Relaxed structures: I4/mcm Ta2Ni(101) on C2/m NbSb2(10-1)

6 cells of Ta2Ni(101) on 4 of NbSb2(10-1), with [3-1-3] along [121]; the film is strained by −1.5% and −3.1% in the plane and +1.9% along its normal. The learned potential PET-MAD placed the film on the substrate, for up to three pairs of terminations. DFT then relaxed up to 6 Å on each side of the interface, with the rest of the substrate held and the rest of the film rigid, and the same atoms of each slab alone.

The interface (24 Nb, 42 Ni, 48 Sb and 84 Ta atoms), relaxed in r2SCAN+rVV10:
198
Lattice="7.3157 9.4491 0 -7.3157 9.4491 0 0 0 38.4" pbc="T T F"
Sb -1.826 2.595 7.109
Sb 1.832 2.595 7.109
Sb -1.826 12.044 7.109
Sb 1.832 12.044 7.109
Sb -1.823 6.398 7.599
Sb 1.834 6.398 7.599
Sb -1.823 15.847 7.599
Sb 1.834 15.847 7.599
Nb -0.002 4.447 8.532
Nb -3.66 13.896 8.532
Nb -0.002 13.896 8.532
Nb 3.656 13.896 8.532
Nb 0.001 1.426 9.066
Nb -3.657 10.875 9.066
Nb 0.001 10.875 9.066
Nb 3.659 10.875 9.066
Sb -5.482 8.643 9.391
Sb -1.824 8.643 9.391
Sb 1.833 8.643 9.391
Sb 5.491 8.643 9.391
Sb -1.828 3.189 10.376
Sb 1.829 3.189 10.376
Sb -1.828 12.638 10.376
Sb 1.829 12.638 10.376
Sb -3.658 5.905 10.99
Sb -0.001 5.905 10.99
Sb 3.657 5.905 10.99
Sb -0.001 15.354 10.99
Sb 0.001 0.344 11.701
Sb -3.657 9.793 11.701
Sb 0.001 9.793 11.701
Sb 3.659 9.793 11.701
Nb -5.487 7.701 12.282
Nb -1.829 7.701 12.282
Nb 1.829 7.701 12.282
Nb 5.487 7.701 12.282
Nb -1.834 4.61 12.941
Nb 1.797 4.664 12.925
Nb -1.837 14.135 12.918
Nb 1.844 14.1 12.971
Sb -3.669 12.043 13.37
Sb 0.002 12.032 13.448
Sb -0.008 2.506 13.478
Sb 3.635 11.949 13.561
Sb -3.638 6.452 14.226
Sb -0.027 6.484 14.209
Sb 3.637 6.499 14.267
Sb 0.003 15.93 14.305
Sb -1.853 9.201 14.721
Sb -5.472 9.038 14.868
Sb 1.815 9.146 14.917
Sb 5.497 9.054 14.996
Sb 1.8 3.647 15.633
Sb -1.818 3.566 15.682
Sb -1.877 13.159 15.652
Sb 1.858 13.106 15.819
Nb -3.672 10.998 15.93
Nb 0.026 1.435 16.115
Nb -0.043 11.063 16.067
Nb 3.585 10.935 16.332
Nb -0.189 7.985 16.737
Nb -3.506 7.888 16.76
Nb 3.656 7.922 16.976
Nb 0.072 17.414 17.03
Sb -1.739 5.745 17.514
Sb 1.624 5.882 17.456
Sb -1.931 10.041 17.755
Sb -5.259 10.023 17.877
Sb 1.944 15.208 17.931
Sb 1.425 9.954 18.067
Sb -2.614 14.784 18.085
Sb 5.602 10.115 18.196
Ta 1.956 12.563 19.122
Ta -0.598 3.363 19.221
Ta -3.048 12.201 19.295
Ta 5.614 7.624 19.386
Ni -0.442 11.649 19.363
Ni 3.157 6.959 19.488
Ni -1.785 7.151 19.549
Ta 0.702 7.618 19.486
Ta -4.292 7.875 19.485
Ni 4.332 11.819 19.498
Ni -5.497 11.764 19.617
Ni 0.645 16.43 19.678
Ta -3.055 4.861 20.014
Ta 3.212 9.445 20.046
Ta -0.546 14.149 19.956
Ta 1.849 4.787 20.112
Ta -6.753 9.487 20.146
Ta -1.831 9.482 20.37
Ta 0.76 10.077 21.188
Ta -2.901 14.769 21.234
Ta -0.537 5.383 21.265
Ta -4.213 10.114 21.341
Ta 5.578 10.098 21.301
Ta 1.941 14.794 21.252
Ni -1.815 3.177 21.522
Ni 0.658 12.572 21.483
Ni 4.31 7.834 21.591
Ni -4.232 12.599 21.574
Ni -0.561 7.847 21.657
Ni -5.489 7.876 21.662
Ta 0.587 2.493 21.834
Ta -1.759 11.911 21.833
Ta 3.084 11.914 21.773
Ta 1.913 7.145 21.911
Ta -3.03 7.158 21.939
Ta -0.574 16.605 21.948
Ta -3.072 4.726 23.146
Ta 3.027 9.492 23.142
Ta -0.62 14.163 23.146
Ta 1.807 4.73 23.171
Ta -6.758 9.501 23.176
Ta -1.863 9.488 23.218
Ni -0.641 4.031 23.506
Ni -4.314 8.753 23.544
Ni 0.6 8.768 23.499
Ni 5.446 8.752 23.523
Ni -3.065 13.471 23.494
Ni 1.814 13.451 23.481
Ta 0.514 11.292 23.842
Ta 4.172 6.545 23.872
Ta -0.709 6.567 23.882
Ta -4.386 11.312 23.887
Ta 5.366 11.311 23.863
Ta 1.721 15.986 23.872
Ta 0.567 2.39 25.115
Ta -3.091 7.114 25.115
Ta 1.786 7.114 25.115
Ta -1.872 11.839 25.115
Ta 3.005 11.839 25.115
Ta -0.652 16.563 25.115
Ni 0.498 4.919 25.459
Ni -3.16 9.644 25.459
Ni 1.717 9.644 25.459
Ni 6.595 9.644 25.459
Ni -1.94 14.369 25.459
Ni 2.937 14.369 25.459
Ta -1.946 4.217 25.803
Ta 2.932 4.217 25.803
Ta -5.603 8.942 25.803
Ta -0.726 8.942 25.803
Ta 4.151 8.942 25.803
Ta 0.493 13.666 25.803
Ta -0.757 6.515 27.028
Ta 4.12 6.515 27.028
Ta -4.415 11.24 27.028
Ta 0.462 11.24 27.028
Ta 5.339 11.24 27.028
Ta 1.681 15.964 27.028
Ni 0.455 1.083 27.385
Ni -3.203 5.808 27.385
Ni 1.675 5.808 27.385
Ni -1.983 10.532 27.385
Ni 2.894 10.532 27.385
Ni -0.764 15.257 27.385
Ta 0.366 3.623 27.72
Ta -3.292 8.348 27.72
Ta 1.586 8.348 27.72
Ta 6.463 8.348 27.72
Ta -2.072 13.072 27.72
Ta 2.805 13.072 27.72
Ta -1.989 4.184 28.988
Ta 2.888 4.184 28.988
Ta -5.647 8.908 28.988
Ta -0.77 8.908 28.988
Ta 4.107 8.908 28.988
Ta 0.449 13.633 28.988
Ni -2.044 6.743 29.287
Ni 2.833 6.743 29.287
Ni -5.702 11.467 29.287
Ni -0.825 11.467 29.287
Ni 4.052 11.467 29.287
Ni 0.394 16.192 29.287
Ta -0.837 1.316 29.639
Ta -4.495 6.041 29.639
Ta 0.382 6.041 29.639
Ta -3.276 10.765 29.639
Ta 1.602 10.765 29.639
Ta -2.056 15.49 29.639
Ta 0.363 3.623 30.798
Ta -3.295 8.348 30.798
Ta 1.582 8.348 30.798
Ta 6.459 8.348 30.798
Ta -2.076 13.072 30.798
Ta 2.801 13.072 30.798
Ni -2.088 2.938 31.28
Ni -5.746 7.662 31.28
Ni -0.869 7.662 31.28
Ni 4.008 7.662 31.28
Ni -4.527 12.387 31.28
Ni 0.35 12.387 31.28
Ta -2.147 5.476 31.419
Ta 2.73 5.476 31.419
Ta -5.805 10.2 31.419
Ta -0.928 10.2 31.419
Ta 3.949 10.2 31.419
Ta 0.291 14.925 31.419

The strained slab of I4/mcm Ta2Ni(101) alone (42 Ni and 84 Ta atoms), relaxed in r2SCAN+rVV10:
126
Lattice="7.3157 9.4491 0 -7.3157 9.4491 0 0 0 25.6" pbc="T T F"
Ta -0.598 3.032 6.794
Ta -4.256 7.758 6.794
Ta 0.621 7.756 6.794
Ta 5.498 7.756 6.794
Ta -3.037 12.48 6.794
Ta 1.841 12.48 6.794
Ni -1.787 7.02 6.933
Ni 3.09 7.02 6.933
Ni -5.445 11.745 6.933
Ni -0.568 11.744 6.933
Ni 4.309 11.744 6.933
Ni 0.651 16.469 6.933
Ta -3.059 4.827 7.398
Ta 1.818 4.827 7.398
Ta -6.717 9.552 7.398
Ta -1.84 9.552 7.398
Ta 3.038 9.552 7.398
Ta -0.62 14.276 7.398
Ta -0.514 5.393 8.581
Ta -4.172 10.117 8.581
Ta 0.706 10.117 8.581
Ta 5.583 10.117 8.581
Ta -2.952 14.842 8.581
Ta 1.925 14.842 8.581
Ni -1.822 3.19 8.93
Ni -5.48 7.914 8.93
Ni -0.603 7.914 8.93
Ni 4.275 7.914 8.93
Ni -4.26 12.639 8.93
Ni 0.617 12.639 8.93
Ta 0.63 2.474 9.233
Ta -3.028 7.199 9.232
Ta 1.849 7.199 9.233
Ta -1.808 11.923 9.233
Ta 3.069 11.923 9.233
Ta -0.589 16.648 9.233
Ta -3.083 4.774 10.517
Ta 1.794 4.774 10.517
Ta -6.741 9.499 10.517
Ta -1.864 9.499 10.517
Ta 3.013 9.499 10.517
Ta -0.645 14.223 10.517
Ni -0.645 4.056 10.853
Ni -4.303 8.781 10.853
Ni 0.574 8.781 10.853
Ni 5.451 8.781 10.853
Ni -3.083 13.506 10.853
Ni 1.794 13.506 10.853
Ta -0.725 6.592 11.202
Ta 4.152 6.592 11.202
Ta -4.383 11.317 11.202
Ta 0.495 11.317 11.202
Ta 5.372 11.317 11.202
Ta 1.714 16.041 11.202
Ta 0.563 2.422 12.456
Ta -3.095 7.147 12.456
Ta 1.782 7.147 12.456
Ta -1.875 11.871 12.456
Ta 3.002 11.871 12.456
Ta -0.656 16.596 12.456
Ni 0.494 4.952 12.8
Ni -3.163 9.677 12.8
Ni 1.714 9.677 12.8
Ni 6.591 9.677 12.8
Ni -1.944 14.401 12.8
Ni 2.933 14.401 12.8
Ta -1.949 4.25 13.144
Ta 2.928 4.25 13.144
Ta -5.607 8.974 13.144
Ta -0.73 8.974 13.144
Ta 4.147 8.974 13.144
Ta 0.489 13.699 13.144
Ta -0.761 6.548 14.369
Ta 4.116 6.548 14.369
Ta -4.419 11.272 14.369
Ta 0.458 11.272 14.369
Ta 5.335 11.272 14.369
Ta 1.677 15.997 14.369
Ni 0.452 1.116 14.726
Ni -3.206 5.84 14.726
Ni 1.671 5.84 14.726
Ni -1.987 10.565 14.726
Ni 2.89 10.565 14.726
Ni -0.768 15.289 14.726
Ta 0.363 3.655 15.061
Ta -3.295 8.38 15.061
Ta 1.582 8.38 15.061
Ta 6.459 8.38 15.061
Ta -2.076 13.105 15.061
Ta 2.801 13.105 15.061
Ta -1.993 4.216 16.328
Ta 2.884 4.216 16.328
Ta -5.651 8.941 16.328
Ta -0.774 8.941 16.328
Ta 4.103 8.941 16.328
Ta 0.445 13.665 16.328
Ni -2.048 6.775 16.627
Ni 2.829 6.775 16.627
Ni -5.706 11.5 16.627
Ni -0.829 11.5 16.627
Ni 4.048 11.5 16.627
Ni 0.391 16.224 16.627
Ta -0.841 1.349 16.98
Ta -4.499 6.073 16.98
Ta 0.379 6.073 16.98
Ta -3.279 10.798 16.98
Ta 1.598 10.798 16.98
Ta -2.06 15.522 16.98
Ta 0.359 3.656 18.139
Ta -3.299 8.38 18.139
Ta 1.578 8.38 18.139
Ta 6.455 8.38 18.139
Ta -2.079 13.105 18.139
Ta 2.798 13.105 18.139
Ni -2.092 2.97 18.621
Ni -5.75 7.695 18.621
Ni -0.873 7.695 18.621
Ni 4.004 7.695 18.621
Ni -4.531 12.419 18.621
Ni 0.346 12.419 18.621
Ta -2.151 5.508 18.759
Ta 2.726 5.508 18.759
Ta -5.809 10.233 18.759
Ta -0.932 10.233 18.759
Ta 3.945 10.233 18.759
Ta 0.288 14.958 18.759

The interface (24 Nb, 42 Ni, 48 Sb and 84 Ta atoms), relaxed in r2SCAN+rVV10:
198
Lattice="7.3157 9.4491 0 -7.3157 9.4491 0 0 0 38.4" pbc="T T F"
Sb -1.826 2.595 6.903
Sb 1.832 2.595 6.903
Sb -1.826 12.044 6.903
Sb 1.832 12.044 6.903
Sb -1.823 6.398 7.393
Sb 1.834 6.398 7.393
Sb -1.823 15.847 7.393
Sb 1.834 15.847 7.393
Nb -0.002 4.447 8.326
Nb -3.66 13.896 8.326
Nb -0.002 13.896 8.326
Nb 3.656 13.896 8.326
Nb 0.001 1.426 8.86
Nb -3.657 10.875 8.86
Nb 0.001 10.875 8.86
Nb 3.659 10.875 8.86
Sb -5.482 8.643 9.185
Sb -1.824 8.643 9.185
Sb 1.833 8.643 9.185
Sb 5.491 8.643 9.185
Sb -1.828 3.189 10.17
Sb 1.829 3.189 10.17
Sb -1.828 12.638 10.17
Sb 1.829 12.638 10.17
Sb -3.658 5.905 10.783
Sb -0.001 5.905 10.783
Sb 3.657 5.905 10.783
Sb -0.001 15.354 10.783
Sb 0.001 0.344 11.494
Sb -3.657 9.793 11.494
Sb 0.001 9.793 11.494
Sb 3.659 9.793 11.494
Nb -5.487 7.701 12.076
Nb -1.829 7.701 12.076
Nb 1.829 7.701 12.076
Nb 5.487 7.701 12.076
Nb 1.847 4.572 12.749
Nb 1.824 14.078 12.72
Nb -1.827 4.647 12.755
Nb -1.834 14.064 12.769
Sb -0.092 2.506 13.286
Sb 3.646 12.038 13.291
Sb -3.531 11.915 13.373
Sb 0.006 11.994 13.427
Sb -0.016 15.866 13.923
Sb -3.667 6.426 14.012
Sb 0.006 6.463 13.978
Sb 3.656 6.494 13.989
Sb 5.32 9.372 14.28
Sb -5.418 9.143 14.689
Sb -1.737 9.141 14.7
Sb 1.833 9.2 14.667
Sb 1.806 3.243 15.419
Sb 1.887 13.117 15.648
Sb -1.781 13.131 15.815
Nb -0.211 1.25 15.915
Nb 3.823 10.949 15.882
Sb -1.759 3.708 15.979
Nb -3.522 10.774 16.085
Nb 0.076 10.925 16.107
Sb -1.106 17.193 16.414
Sb 1.875 5.786 16.576
Nb -3.494 7.779 16.551
Nb 0.065 7.91 16.578
Nb 3.438 8.073 16.728
Nb -6.014 8.494 17.381
Sb 2.077 15.181 18.01
Ni -1.673 2.17 18.251
Sb -1.639 10.527 18.259
Sb 0.867 1.648 18.414
Sb -0.528 5.89 18.424
Sb 4.521 6.024 18.44
Sb 3.189 10.727 18.435
Ni 0.814 11.658 18.532
Ni -3.91 11.755 18.583
Ni -0.245 16.277 18.621
Ni -2.811 6.896 18.657
Ni 1.921 6.959 18.766
Ta 5.694 9.139 18.93
Ta -2.93 4.247 19.032
Ta 0.8 9.123 19.015
Ta -0.514 13.706 19.015
Ta -4.093 9.231 19.066
Ta 1.985 4.3 19.196
Ta -0.431 3.693 20.331
Ta -1.554 8.441 20.299
Ta 3.364 8.447 20.259
Ta -6.448 8.501 20.315
Ta 2.033 13.177 20.32
Ta -2.8 13.204 20.407
Ni 0.799 15.371 20.549
Ni -0.47 1.208 20.609
Ni -1.708 5.921 20.645
Ni 3.205 5.957 20.634
Ni 1.974 10.656 20.635
Ni -2.859 10.708 20.661
Ta -4.128 6.688 20.871
Ta -0.455 11.42 20.87
Ta 4.44 11.419 20.882
Ta 0.743 6.654 21.032
Ta -5.309 11.409 20.999
Ta -1.613 16.141 20.956
Ta -2.959 4.371 22.174
Ta 1.935 4.377 22.22
Ta -4.135 9.106 22.205
Ta 0.725 9.114 22.203
Ta 5.605 9.114 22.187
Ta -0.473 13.825 22.171
Ni -1.698 9.81 22.545
Ni 3.175 9.807 22.529
Ni 1.945 14.546 22.54
Ni -0.525 5.055 22.571
Ni -6.597 9.815 22.563
Ni -2.933 14.555 22.577
Ta -0.593 2.531 22.922
Ta -1.81 7.264 22.88
Ta 3.083 7.28 22.883
Ta -3.004 11.993 22.936
Ta 1.861 11.989 22.896
Ta 0.654 16.717 22.858
Ta -4.17 6.724 24.127
Ta 0.701 6.726 24.13
Ta -0.505 11.45 24.14
Ta 4.351 11.438 24.136
Ta -5.394 11.45 24.147
Ta -1.717 16.18 24.132
Ni 0.626 4.196 24.496
Ni -5.471 8.92 24.496
Ni -0.594 8.92 24.496
Ni 4.283 8.92 24.496
Ni -1.813 13.645 24.496
Ni 3.064 13.645 24.496
Ta -1.818 4.898 24.84
Ta 3.059 4.898 24.84
Ta -3.037 9.623 24.84
Ta 1.84 9.623 24.84
Ta 6.717 9.623 24.84
Ta 0.621 14.347 24.84
Ta -0.636 2.605 26.09
Ta -1.855 7.329 26.09
Ta 3.022 7.33 26.09
Ta -3.075 12.054 26.09
Ta 1.803 12.054 26.09
Ta 0.583 16.779 26.09
Ni 1.798 3.306 26.424
Ni -4.298 8.03 26.424
Ni 0.579 8.03 26.424
Ni 5.456 8.03 26.424
Ni -0.64 12.755 26.424
Ni 4.237 12.755 26.424
Ta 0.502 5.5 26.757
Ta -5.595 10.224 26.757
Ta -0.718 10.224 26.757
Ta 4.159 10.224 26.757
Ta -1.937 14.949 26.757
Ta 2.94 14.949 26.757
Ta -1.85 4.931 27.984
Ta 3.027 4.931 27.984
Ta -3.069 9.655 27.984
Ta 1.808 9.655 27.984
Ta 6.685 9.655 27.984
Ta 0.589 14.38 27.984
Ni -3.149 7.112 28.363
Ni 1.728 7.112 28.363
Ni -4.368 11.836 28.363
Ni 0.509 11.836 28.363
Ni 5.386 11.836 28.363
Ni -0.711 16.561 28.363
Ta 0.521 3.123 28.678
Ta -5.575 7.848 28.678
Ta -0.698 7.848 28.678
Ta 4.179 7.848 28.678
Ta -1.917 12.572 28.678
Ta 2.96 12.572 28.678
Ta 0.527 5.545 30.064
Ta -5.569 10.269 30.064
Ta -0.692 10.269 30.064
Ta 4.185 10.269 30.064
Ta -1.911 14.994 30.064
Ta 2.966 14.994 30.064
Ni -0.724 1.519 30.28
Ni -1.943 6.243 30.28
Ni 2.934 6.243 30.28
Ni -3.162 10.968 30.28
Ni 1.715 10.968 30.28
Ni 0.496 15.692 30.28
Ta -1.994 3.774 30.549
Ta 2.883 3.774 30.549
Ta -3.213 8.499 30.549
Ta 1.664 8.499 30.549
Ta 6.541 8.499 30.549
Ta 0.445 13.223 30.549
Ta 0.518 3.101 31.558
Ta -5.579 7.826 31.558
Ta -0.702 7.826 31.558
Ta 4.176 7.826 31.558
Ta -1.921 12.55 31.558
Ta 2.956 12.55 31.558

The strained slab of I4/mcm Ta2Ni(101) alone (42 Ni and 84 Ta atoms), relaxed in r2SCAN+rVV10:
126
Lattice="7.3157 9.4491 0 -7.3157 9.4491 0 0 0 25.92" pbc="T T F"
Ni -1.559 2.213 6.524
Ni -2.777 6.938 6.524
Ni 2.099 6.938 6.524
Ni -3.997 11.662 6.524
Ni 0.881 11.662 6.524
Ni -0.338 16.386 6.524
Ta -2.946 4.315 7.034
Ta 1.932 4.315 7.034
Ta -4.164 9.039 7.034
Ta 0.712 9.04 7.034
Ta 5.59 9.039 7.034
Ta -0.507 13.764 7.034
Ta -0.411 3.689 8.166
Ta -6.507 8.413 8.166
Ta -1.63 8.413 8.166
Ta 3.247 8.414 8.166
Ta -2.85 13.138 8.166
Ta 2.027 13.138 8.166
Ni -0.427 1.165 8.399
Ni -1.646 5.89 8.4
Ni 3.231 5.89 8.399
Ni -2.866 10.614 8.4
Ni 2.011 10.614 8.4
Ni 0.792 15.339 8.4
Ta -4.147 6.603 8.617
Ta 0.73 6.603 8.617
Ta -5.366 11.328 8.617
Ta -0.489 11.328 8.617
Ta 4.388 11.328 8.617
Ta -1.708 16.052 8.617
Ta -2.93 4.309 9.99
Ta 1.947 4.309 9.99
Ta -4.15 9.033 9.99
Ta 0.728 9.034 9.99
Ta 5.605 9.033 9.99
Ta -0.492 13.758 9.99
Ni -0.489 5.025 10.355
Ni -6.586 9.75 10.355
Ni -1.709 9.75 10.355
Ni 3.169 9.75 10.355
Ni -2.928 14.475 10.355
Ni 1.949 14.475 10.355
Ta -0.551 2.459 10.713
Ta -1.771 7.183 10.713
Ta 3.107 7.184 10.713
Ta -2.99 11.908 10.713
Ta 1.887 11.908 10.713
Ta 0.668 16.633 10.713
Ta -4.14 6.646 11.928
Ta 0.737 6.646 11.928
Ta -5.359 11.37 11.928
Ta -0.482 11.37 11.928
Ta 4.395 11.37 11.928
Ta -1.701 16.095 11.928
Ni 0.65 4.118 12.288
Ni -5.446 8.842 12.288
Ni -0.569 8.842 12.288
Ni 4.308 8.842 12.288
Ni -1.788 13.567 12.288
Ni 3.089 13.567 12.288
Ta -1.793 4.82 12.632
Ta 3.084 4.82 12.632
Ta -3.013 9.545 12.632
Ta 1.865 9.545 12.632
Ta 6.742 9.545 12.632
Ta 0.645 14.269 12.632
Ta -0.611 2.527 13.882
Ta -1.831 7.252 13.882
Ta 3.046 7.251 13.882
Ta -3.05 11.976 13.882
Ta 1.827 11.976 13.882
Ta 0.608 16.701 13.882
Ni 1.823 3.228 14.216
Ni -4.273 7.952 14.216
Ni 0.604 7.952 14.216
Ni 5.481 7.952 14.216
Ni -0.616 12.677 14.216
Ni 4.262 12.677 14.216
Ta 0.526 5.422 14.549
Ta -5.57 10.146 14.549
Ta -0.693 10.146 14.549
Ta 4.184 10.146 14.549
Ta -1.912 14.871 14.549
Ta 2.965 14.871 14.549
Ta -1.825 4.853 15.776
Ta 3.052 4.853 15.776
Ta -3.045 9.577 15.776
Ta 1.833 9.577 15.776
Ta 6.71 9.577 15.776
Ta 0.613 14.302 15.776
Ni -3.124 7.034 16.155
Ni 1.753 7.034 16.155
Ni -4.344 11.758 16.155
Ni 0.533 11.758 16.155
Ni 5.411 11.758 16.155
Ni -0.686 16.483 16.155
Ta 0.546 3.045 16.47
Ta -5.55 7.77 16.47
Ta -0.673 7.77 16.47
Ta 4.204 7.77 16.47
Ta -1.893 12.494 16.47
Ta 2.985 12.494 16.47
Ta 0.552 5.467 17.856
Ta -5.544 10.191 17.856
Ta -0.667 10.191 17.856
Ta 4.21 10.191 17.856
Ta -1.886 14.916 17.856
Ta 2.991 14.916 17.856
Ni -0.699 1.441 18.072
Ni -1.918 6.165 18.072
Ni 2.959 6.165 18.072
Ni -3.138 10.89 18.072
Ni 1.74 10.89 18.072
Ni 0.52 15.614 18.072
Ta -1.969 3.696 18.341
Ta -3.189 8.421 18.341
Ta 1.689 8.421 18.341
Ta -4.408 13.146 18.341
Ta 0.469 13.145 18.341
Ta -0.75 17.87 18.341
Ta 0.542 3.023 19.351
Ta -5.554 7.748 19.351
Ta -0.677 7.748 19.351
Ta 4.2 7.748 19.351
Ta -1.896 12.473 19.351
Ta 2.981 12.472 19.351

The interface (24 Nb, 42 Ni, 48 Sb and 84 Ta atoms), relaxed in r2SCAN+rVV10:
198
Lattice="7.3157 9.4491 0 -7.3157 9.4491 0 0 0 38.4" pbc="T T F"
Sb -1.826 2.595 6.836
Sb 1.832 2.595 6.836
Sb -1.826 12.044 6.836
Sb 1.832 12.044 6.836
Sb -1.823 6.398 7.326
Sb 1.834 6.398 7.326
Sb -1.823 15.847 7.326
Sb 1.834 15.847 7.326
Nb -0.002 4.447 8.259
Nb -3.66 13.896 8.259
Nb -0.002 13.896 8.259
Nb 3.656 13.896 8.259
Nb 0.001 1.426 8.794
Nb -3.657 10.875 8.794
Nb 0.001 10.875 8.794
Nb 3.659 10.875 8.794
Sb -5.482 8.643 9.118
Sb -1.824 8.643 9.118
Sb 1.833 8.643 9.118
Sb 5.491 8.643 9.118
Sb -1.828 3.189 10.104
Sb 1.829 3.189 10.104
Sb -1.828 12.638 10.104
Sb 1.829 12.638 10.104
Sb -3.658 5.905 10.717
Sb -0.001 5.905 10.717
Sb 3.657 5.905 10.717
Sb -0.001 15.354 10.717
Sb 0.001 0.344 11.428
Sb -3.657 9.793 11.428
Sb 0.001 9.793 11.428
Sb 3.659 9.793 11.428
Nb -5.487 7.701 12.009
Nb -1.829 7.701 12.009
Nb 1.829 7.701 12.009
Nb 5.487 7.701 12.009
Nb -1.82 4.655 12.599
Nb 1.874 4.654 12.69
Nb -1.849 14.084 12.746
Nb 1.781 14.111 12.683
Sb 0.02 2.583 13.097
Sb 3.651 12.059 13.088
Sb -3.666 11.957 13.298
Sb -0.022 11.983 13.333
Sb -3.656 6.418 13.948
Sb 0.004 6.423 13.898
Sb 3.67 6.538 14
Sb -0.037 15.94 14.044
Sb -1.927 9.282 14.51
Sb 5.519 9.085 14.57
Sb 1.834 9.191 14.576
Sb -5.417 8.979 14.737
Sb -1.791 3.718 15.406
Sb 1.877 3.65 15.511
Nb 0.074 1.482 15.615
Nb 3.606 11.075 15.629
Sb -1.867 13.057 15.621
Sb 1.775 13.187 15.564
Nb -3.722 10.837 16.033
Nb 0.027 10.942 16.037
Nb -0.2 7.964 16.213
Nb -3.225 7.601 16.552
Nb 3.692 8.155 16.675
Nb -0.022 17.45 16.802
Sb 1.732 6.23 17.151
Sb 5.469 10.544 17.429
Sb -1.265 5.773 17.788
Sb -2.459 15.194 17.807
Sb 1.866 15.296 17.837
Sb 2.282 10.413 17.888
Sb -1.817 9.944 17.968
Sb -6.058 10.366 17.954
Ta 4.145 13.003 18.529
Ta -0.575 13.078 18.505
Ta 1.824 3.69 18.604
Ta 0.551 8.321 18.846
Ta -4.265 8.471 18.829
Ta 5.5 8.315 18.947
Ta -3.134 6.113 19.877
Ta -4.127 11.016 19.899
Ta -0.485 15.501 19.874
Ta 1.858 6.097 19.984
Ta 0.546 10.919 19.967
Ta 5.503 10.906 20.107
Ni 0.635 2.124 20.187
Ni -0.674 6.75 20.242
Ni 3.026 11.529 20.16
Ni -1.79 11.594 20.194
Ta -0.709 4.245 20.279
Ni 4.254 6.758 20.289
Ta -3.137 13.709 20.306
Ta 1.721 13.672 20.313
Ni 1.801 16.29 20.285
Ta -6.8 9.008 20.446
Ta 2.972 8.986 20.424
Ta -1.917 8.962 20.598
Ta 1.836 3.719 21.745
Ta 4.269 13.176 21.705
Ta -4.274 8.441 21.811
Ta 0.638 8.437 21.785
Ta 5.49 8.425 21.843
Ta -0.592 13.17 21.755
Ni -4.37 5.852 22.123
Ni 0.501 5.86 22.132
Ni -5.548 10.619 22.109
Ni -1.908 15.301 22.118
Ni -0.699 10.623 22.159
Ni 4.16 10.62 22.166
Ta -0.657 1.918 22.549
Ta -1.937 6.609 22.478
Ta 2.958 6.615 22.525
Ta 1.75 11.347 22.498
Ta -3.122 11.364 22.507
Ta 0.516 16.047 22.501
Ta -0.75 4.329 23.741
Ta -6.835 9.043 23.724
Ta -1.978 9.042 23.73
Ta 2.9 9.04 23.74
Ta -3.18 13.771 23.73
Ta 1.694 13.762 23.735
Ni -3.191 5.012 24.056
Ni 1.684 5.011 24.07
Ni 0.46 9.746 24.075
Ni -4.414 9.754 24.081
Ni 5.339 9.75 24.084
Ni -0.751 14.462 24.072
Ta 1.598 2.498 24.422
Ta -4.498 7.223 24.422
Ta 0.379 7.223 24.422
Ta 5.256 7.223 24.422
Ta -0.841 11.947 24.422
Ta 4.037 11.947 24.422
Ta -0.763 1.922 25.67
Ta -1.983 6.647 25.67
Ta 2.894 6.647 25.67
Ta -3.202 11.371 25.67
Ta 1.675 11.371 25.67
Ta 0.456 16.096 25.67
Ni -2.051 4.117 26.015
Ni 2.826 4.117 26.015
Ni -3.271 8.841 26.015
Ni 1.606 8.841 26.015
Ni 6.484 8.841 26.015
Ni 0.387 13.566 26.015
Ta 0.382 4.819 26.358
Ta -5.714 9.544 26.358
Ta -0.837 9.544 26.358
Ta 4.04 9.544 26.358
Ta -2.057 14.268 26.358
Ta 2.821 14.268 26.358
Ta 1.559 2.517 27.576
Ta -4.538 7.241 27.576
Ta 0.34 7.241 27.576
Ta 5.217 7.241 27.576
Ta -0.88 11.966 27.576
Ta 3.997 11.966 27.576
Ni -0.867 3.228 27.938
Ni -2.086 7.953 27.938
Ni 2.791 7.953 27.938
Ni -3.306 12.677 27.938
Ni 1.572 12.677 27.938
Ni 0.352 17.402 27.938
Ta -2.175 5.411 28.273
Ta 2.702 5.411 28.273
Ta -3.395 10.136 28.273
Ta 1.482 10.136 28.273
Ta 6.36 10.136 28.273
Ta 0.263 14.861 28.273
Ta 0.359 4.782 29.655
Ta -5.737 9.507 29.655
Ta -0.86 9.507 29.655
Ta 4.017 9.507 29.655
Ta -2.08 14.231 29.655
Ta 2.797 14.231 29.655
Ni 0.263 2.291 29.876
Ni -0.957 7.015 29.876
Ni 3.92 7.015 29.876
Ni -2.176 11.74 29.876
Ni 2.701 11.74 29.876
Ni 1.482 16.464 29.876
Ta -2.185 2.982 30.116
Ta -3.404 7.706 30.116
Ta 1.473 7.706 30.116
Ta -4.624 12.431 30.116
Ta 0.253 12.431 30.116
Ta -0.966 17.155 30.116
Ta -2.148 5.409 31.252
Ta 2.729 5.409 31.252
Ta -3.367 10.134 31.252
Ta 1.51 10.134 31.252
Ta 6.387 10.134 31.252
Ta 0.291 14.858 31.252
Ni -4.509 6.165 31.732
Ni 0.368 6.165 31.732
Ni -5.728 10.89 31.732
Ni -0.851 10.89 31.732
Ni 4.026 10.89 31.732
Ni -2.07 15.614 31.732
